Relaxed crystal structures

Sr2LaSbS2 (P-3m1), relaxed in r2SCAN+rVV10:
{"group": "P-3m1", "cell": {"a": 4.327, "c": 11.027}, "sites": [["Sb", "1a", 0, 0, 0], ["Sr", "2d", "1/3", "2/3", 0.1839], ["S", "2d", "2/3", "1/3", 0.3558], ["La", "1b", 0, 0, 0.5]]}

Sr4Mg2Sb2S3 (P-3m1), relaxed in r2SCAN+rVV10:
{"group": "P-3m1", "cell": {"a": 4.481, "c": 18.017}, "sites": [["S", "1a", 0, 0, 0], ["Sr", "2d", "1/3", "2/3", 0.0921], ["S", "2d", "2/3", "1/3", 0.1843], ["Sr", "2c", 0, 0, 0.2763], ["Sb", "2d", "1/3", "2/3", 0.392], ["Mg", "2d", "2/3", "1/3", 0.4462]]}

Ca4Mg2Sb2S3 (P-3m1), relaxed in r2SCAN+rVV10:
{"group": "P-3m1", "cell": {"a": 4.33, "c": 17.106}, "sites": [["S", "1a", 0, 0, 0], ["Ca", "2d", "1/3", "2/3", 0.09], ["S", "2d", "2/3", "1/3", 0.1803], ["Ca", "2c", 0, 0, 0.27], ["Sb", "2d", "1/3", "2/3", 0.3833], ["Mg", "2d", "2/3", "1/3", 0.445]]}

Li4Sr3Mg2Sb2S4 (P-3m1), relaxed in r2SCAN+rVV10:
{"group": "P-3m1", "cell": {"a": 4.41, "c": 21.246}, "sites": [["Sr", "1a", 0, 0, 0], ["S", "2d", "1/3", "2/3", 0.0785], ["Li", "2d", "2/3", "1/3", 0.1171], ["Li", "2d", "1/3", "2/3", 0.1915], ["S", "2d", "2/3", "1/3", 0.2302], ["Sr", "2c", 0, 0, 0.3085], ["Sb", "2d", "1/3", "2/3", 0.4075], ["Mg", "2d", "2/3", "1/3", 0.4549]]}

Sr4Be2Sb2S3 (P-3m1), relaxed in r2SCAN+rVV10:
{"group": "P-3m1", "cell": {"a": 4.244, "c": 18.001}, "sites": [["S", "1a", 0, 0, 0], ["Sr", "2d", "1/3", "2/3", 0.0966], ["S", "2d", "2/3", "1/3", 0.1933], ["Sr", "2c", 0, 0, 0.2896], ["Sb", "2d", "1/3", "2/3", 0.4112], ["Be", "2d", "2/3", "1/3", 0.4461]]}

Sr4Zn2Sb2S3 (P-3m1), relaxed in r2SCAN+rVV10:
{"group": "P-3m1", "cell": {"a": 4.37, "c": 18.006}, "sites": [["S", "1a", 0, 0, 0], ["Sr", "2d", "1/3", "2/3", 0.0943], ["S", "2d", "2/3", "1/3", 0.1887], ["Sr", "2c", 0, 0, 0.2826], ["Sb", "2d", "1/3", "2/3", 0.4005], ["Zn", "2d", "2/3", "1/3", 0.4449]]}

LiSr4SbS3 (P63/mmc), relaxed in r2SCAN+rVV10:
{"group": "P6_3/mmc", "cell": {"a": 4.434, "c": 28.985}, "sites": [["S", "2a", 0, 0, 0], ["Sr", "4f", "1/3", "2/3", 0.0578], ["S", "4f", "2/3", "1/3", 0.1158], ["Sr", "4e", 0, 0, 0.1731], ["Sb", "2c", "1/3", "2/3", 0.25], ["Li", "2d", "2/3", "1/3", 0.25]]}

Ca12Mg6Sb4As2S9 (C2/m), relaxed in r2SCAN+rVV10:
{"group": "C2/m", "cell": {"a": 7.416, "b": 12.843, "c": 17.004, "beta": 90.01}, "sites": [["S", "2a", 0, 0, 0], ["S", "4g", 0, 0.3329, 0], ["Ca", "4i", 0.3332, 0, 0.0905], ["Ca", "8j", 0.3335, 0.3332, 0.0921], ["S", "4i", 0.6662, 0, 0.1829], ["S", "8j", 0.6671, 0.3336, 0.1834], ["Ca", "4i", 0.0099, 0, 0.2747], ["Ca", "8j", 0.9955, 0.3382, 0.2747], ["As", "4i", 0.3349, 0, 0.3879], ["Sb", "8j", 0.3335, 0.3336, 0.3855], ["Mg", "4i", 0.6531, 0, 0.4435], ["Mg", "8j", 0.6744, 0.3408, 0.4441]]}

Yb4Mg2Sb2S3 (P-3m1), relaxed in r2SCAN+rVV10:
{"group": "P-3m1", "cell": {"a": 4.26, "c": 16.798}, "sites": [["S", "1a", 0, 0, 0], ["Yb", "2d", "1/3", "2/3", 0.0887], ["S", "2d", "2/3", "1/3", 0.1786], ["Yb", "2c", 0, 0, 0.2657], ["Sb", "2d", "1/3", "2/3", 0.3793], ["Mg", "2d", "2/3", "1/3", 0.4446]]}

Ca15Mg6Sb4As2S12 (C2/m), relaxed in r2SCAN+rVV10:
{"group": "C2/m", "cell": {"a": 7.348, "b": 12.726, "c": 20.406, "beta": 96.9}, "sites": [["Ca", "2a", 0, 0, 0], ["Ca", "4g", 0, 0.3331, 0], ["S", "4i", 0.359, 0, 0.0774], ["S", "8j", 0.3593, 0.3332, 0.0775], ["Ca", "4i", 0.7182, 0, 0.1542], ["Ca", "8j", 0.7185, 0.3334, 0.1553], ["S", "4i", 0.0772, 0, 0.2323], ["S", "8j", 0.0778, 0.3335, 0.2326], ["Ca", "4i", 0.4463, 0, 0.3098], ["Ca", "8j", 0.4322, 0.338, 0.3098], ["As", "4i", 0.803, 0, 0.4051], ["Sb", "8j", 0.8014, 0.3334, 0.4034], ["Mg", "4i", 0.1367, 0, 0.4524], ["Mg", "8j", 0.1591, 0.341, 0.4535]]}

Ca15Mg6Sb4As2S12 (C2/m), relaxed in r2SCAN+rVV10:
{"group": "C2/m", "cell": {"a": 22.048, "b": 4.242, "c": 20.402, "beta": 96.96}, "sites": [["Ca", "2a", 0, 0, 0], ["Ca", "4i", 0.3331, 0, 0.0004], ["S", "4i", 0.1198, 0, 0.0771], ["S", "4i", 0.4535, 0, 0.0776], ["S", "4i", 0.7861, 0, 0.0778], ["Ca", "4i", 0.2389, 0, 0.1553], ["Ca", "4i", 0.5735, 0, 0.1548], ["Ca", "4i", 0.9064, 0, 0.1549], ["S", "4i", 0.0268, 0, 0.2331], ["S", "4i", 0.36, 0, 0.2315], ["S", "4i", 0.6915, 0, 0.2332], ["Ca", "4i", 0.1439, 0, 0.3124], ["Ca", "4i", 0.4817, 0, 0.3103], ["Ca", "4i", 0.8123, 0, 0.3069], ["Sb", "4i", 0.2679, 0, 0.4035], ["As", "4i", 0.6003, 0, 0.4047], ["Sb", "4i", 0.9343, 0, 0.404], ["Mg", "4i", 0.0538, 0, 0.4495], ["Mg", "4i", 0.3856, 0, 0.4586], ["Mg", "4i", 0.7129, 0, 0.4522]]}

Ca15Mg6Sb4As2S12 (P3), relaxed in r2SCAN+rVV10:
{"group": "P3", "cell": {"a": 7.968, "c": 17.873}, "sites": [["Ca", "1a", 0, 0, 0.987], ["Ca", "3d", 0.5284, -0.0029, -0.0021], ["S", "1b", "1/3", "2/3", 0.0826], ["S", "3d", 0.8218, 0.6692, 0.0835], ["Ca", "1c", "2/3", "1/3", 0.1802], ["Ca", "3d", 0.1688, 0.3321, 0.1812], ["S", "1a", 0, 0, 0.2691], ["S", "3d", 0.4991, 0.0021, 0.2677], ["Ca", "1b", "1/3", "2/3", 0.3625], ["Ca", "3d", 0.8416, 0.672, 0.3663], ["S", "1c", "2/3", "1/3", 0.4546], ["S", "3d", 0.1556, 0.3431, 0.4523], ["Ca", "3d", 0.5345, -0.004, 0.5434], ["Sb", "1a", 0, 0, 0.6381], ["As", "1b", "1/3", "2/3", 0.6615], ["As", "1c", "2/3", "1/3", 0.6671], ["Mg", "3d", 0.3293, -0.0001, 0.7018], ["Mg", "1a", 0, 0, 0.7944], ["Mg", "1b", "1/3", "2/3", 0.8129], ["Mg", "1c", "2/3", "1/3", 0.8179], ["Sb", "3d", 0.307, -0.007, 0.8661]]}

Ca15Mg6Sb4As2S12 (C2/m), relaxed in r2SCAN+rVV10:
{"group": "C2/m", "cell": {"a": 7.329, "b": 12.73, "c": 20.828, "beta": 96.75}, "sites": [["Ca", "2a", 0, 0, 0], ["Ca", "4g", 0, 0.3332, 0], ["S", "4i", 0.3601, 0, 0.0759], ["S", "8j", 0.358, 0.332, 0.076], ["Ca", "4i", 0.7202, 0, 0.1519], ["Ca", "8j", 0.716, 0.3351, 0.1517], ["As", "4i", 0.0758, 0, 0.2341], ["S", "8j", 0.0798, 0.3353, 0.2324], ["Ca", "4i", 0.4351, 0, 0.3022], ["Ca", "8j", 0.4362, 0.3288, 0.3006], ["S", "4i", 0.8044, 0, 0.4231], ["Sb", "8j", 0.8032, 0.3315, 0.4036], ["Mg", "4i", 0.1323, 0, 0.4453], ["Mg", "8j", 0.1597, 0.3404, 0.4564]]}
